Relaxed crystal structures

Na2Mn2Cl3F3 (R32), relaxed in r2SCAN+U:
{"group": "R32", "cell": {"a": 6.223, "c": 16.183}, "sites": [["Na", "6c", 0, 0, 0.1366], ["Mn", "6c", 0, 0, 0.4095], ["Cl", "9d", 0.3161, 0, 0], ["F", "9e", 0.742, 0, 0.5]]}

Na2Mn3Cl8 (R-3m), relaxed in HSE06:
{"group": "R-3m", "cell": {"a": 7.491, "c": 19.693}, "sites": [["Na", "6c", 0, 0, 0.1574], ["Mn", "9e", 0.5, 0, 0], ["Cl", "6c", 0, 0, 0.4038], ["Cl", "18h", 0.824, 0.176, 0.0727]]}

Na7Mn2Cl9F2 (Immm), relaxed in r2SCAN+U:
{"group": "Immm", "cell": {"a": 3.924, "b": 3.868, "c": 56.198}, "sites": [["Cl", "2a", 0, 0, 0], ["Na", "2c", 0.5, 0.5, 0], ["Na", "4i", 0, 0, 0.0501], ["Cl", "4i", 0, 0, 0.1003], ["Na", "4i", 0, 0, 0.1496], ["Cl", "4i", 0, 0, 0.2032], ["F", "4i", 0, 0, 0.2573], ["Cl", "4i", 0, 0, 0.3485], ["Na", "4i", 0, 0, 0.3992], ["Cl", "4i", 0, 0, 0.4497], ["Mn", "4j", 0.5, 0, 0.2716]]}

Na7Mn2Cl9F2 (C2/m), relaxed in r2SCAN+U:
{"group": "C2/m", "cell": {"a": 56.015, "b": 3.927, "c": 3.947, "beta": 91.99}, "sites": [["Cl", "2a", 0, 0, 0], ["Na", "2d", 0, 0.5, 0.5], ["Na", "4i", 0.0501, 0, 0.025], ["Cl", "4i", 0.1002, 0, 0.0499], ["Na", "4i", 0.1495, 0, 0.0744], ["Cl", "4i", 0.2027, 0, 0.1021], ["Mn", "4i", 0.2265, 0, 0.6137], ["Cl", "4i", 0.5503, 0, 0.5251], ["Na", "4i", 0.6008, 0, 0.5502], ["Cl", "4i", 0.6515, 0, 0.5754], ["F", "4i", 0.7402, 0, 0.6653]]}

Na3Mn2Cl5F2 (C2/m), relaxed in r2SCAN+U:
{"group": "C2/m", "cell": {"a": 33.76, "b": 3.896, "c": 3.916, "beta": 93.58}, "sites": [["Cl", "2a", 0, 0, 0], ["Na", "2d", 0, 0.5, 0.5], ["Na", "4i", 0.082, 0, 0.0441], ["Cl", "4i", 0.1708, 0, 0.0921], ["Mn", "4i", 0.211, 0, 0.6135], ["Cl", "4i", 0.5849, 0, 0.5457], ["F", "4i", 0.7345, 0, 0.6723]]}

Na7Mn2Cl8F3 (R-3m), relaxed in r2SCAN+U:
{"group": "R-3m", "cell": {"a": 3.856, "c": 95.101}, "sites": [["Na", "3a", 0, 0, 0], ["Cl", "6c", 0, 0, 0.3507], ["Na", "6c", 0, 0, 0.2985], ["Cl", "6c", 0, 0, 0.0522], ["Na", "6c", 0, 0, 0.4029], ["Cl", "6c", 0, 0, 0.2463], ["Na", "6c", 0, 0, 0.1044], ["Cl", "6c", 0, 0, 0.4544], ["Mn", "6c", 0, 0, 0.4793], ["F", "6c", 0, 0, 0.1466], ["F", "3b", 0, 0, 0.5]]}

Na7Mn2Cl8F3 (R-3m), relaxed in r2SCAN:
{"group": "R-3m", "cell": {"a": 3.855, "c": 94.99}, "sites": [["Na", "3a", 0, 0, 0], ["Cl", "6c", 0, 0, 0.3508], ["Na", "6c", 0, 0, 0.2985], ["Cl", "6c", 0, 0, 0.0523], ["Na", "6c", 0, 0, 0.403], ["Cl", "6c", 0, 0, 0.2462], ["Na", "6c", 0, 0, 0.1046], ["Cl", "6c", 0, 0, 0.4546], ["Mn", "6c", 0, 0, 0.4794], ["F", "6c", 0, 0, 0.1467], ["F", "3b", 0, 0, 0.5]]}

Na7Mn2Cl8F3 (Pmm2), relaxed in r2SCAN+U:
{"group": "Pmm2", "cell": {"a": 3.982, "b": 4.013, "c": 26.382}, "sites": [["Na", "1a", 0, 0, 0], ["Na", "1a", 0, 0, 0.2106], ["Na", "1a", 0, 0, 0.4232], ["Na", "1a", 0, 0, 0.6397], ["Na", "1d", 0.5, 0.5, 0.1035], ["Na", "1d", 0.5, 0.5, 0.3165], ["Na", "1d", 0.5, 0.5, 0.5281], ["Mn", "1b", 0, 0.5, 0.8401], ["Mn", "1d", 0.5, 0.5, 0.7348], ["Cl", "1a", 0, 0, 0.1068], ["Cl", "1a", 0, 0, 0.3192], ["Cl", "1a", 0, 0, 0.5326], ["Cl", "1a", 0, 0, 0.8896], ["Cl", "1d", 0.5, 0.5, 0.2127], ["Cl", "1d", 0.5, 0.5, 0.425], ["Cl", "1d", 0.5, 0.5, 0.6347], ["Cl", "1d", 0.5, 0.5, 0.9994], ["F", "1b", 0, 0.5, 0.7571], ["F", "1c", 0.5, 0, 0.7211], ["F", "1d", 0.5, 0.5, 0.8183]]}

Na7Mn2Cl8F3 (Cmcm), relaxed in r2SCAN+U:
{"group": "Cmcm", "cell": {"a": 3.993, "b": 105.884, "c": 4.008}, "sites": [["Mn", "4c", 0, 0.0129, 0.25], ["Mn", "4c", 0, 0.5392, 0.25], ["F", "4c", 0, 0.9921, 0.25], ["F", "4c", 0, 0.5183, 0.25], ["F", "4c", 0, 0.0335, 0.25], ["Cl", "4c", 0, 0.4488, 0.25], ["Na", "4c", 0, 0.4209, 0.25], ["Cl", "4c", 0, 0.078, 0.25], ["Cl", "4c", 0, 0.395, 0.25], ["Na", "4c", 0, 0.1047, 0.25], ["Na", "4c", 0, 0.3687, 0.25], ["Cl", "4c", 0, 0.1312, 0.25], ["Cl", "4c", 0, 0.3423, 0.25], ["Na", "4c", 0, 0.1576, 0.25], ["Na", "4c", 0, 0.316, 0.25], ["Cl", "4c", 0, 0.184, 0.25], ["Cl", "4c", 0, 0.2896, 0.25], ["Na", "4c", 0, 0.2104, 0.25], ["Na", "4c", 0, 0.2632, 0.25], ["Cl", "4c", 0, 0.2368, 0.25]]}
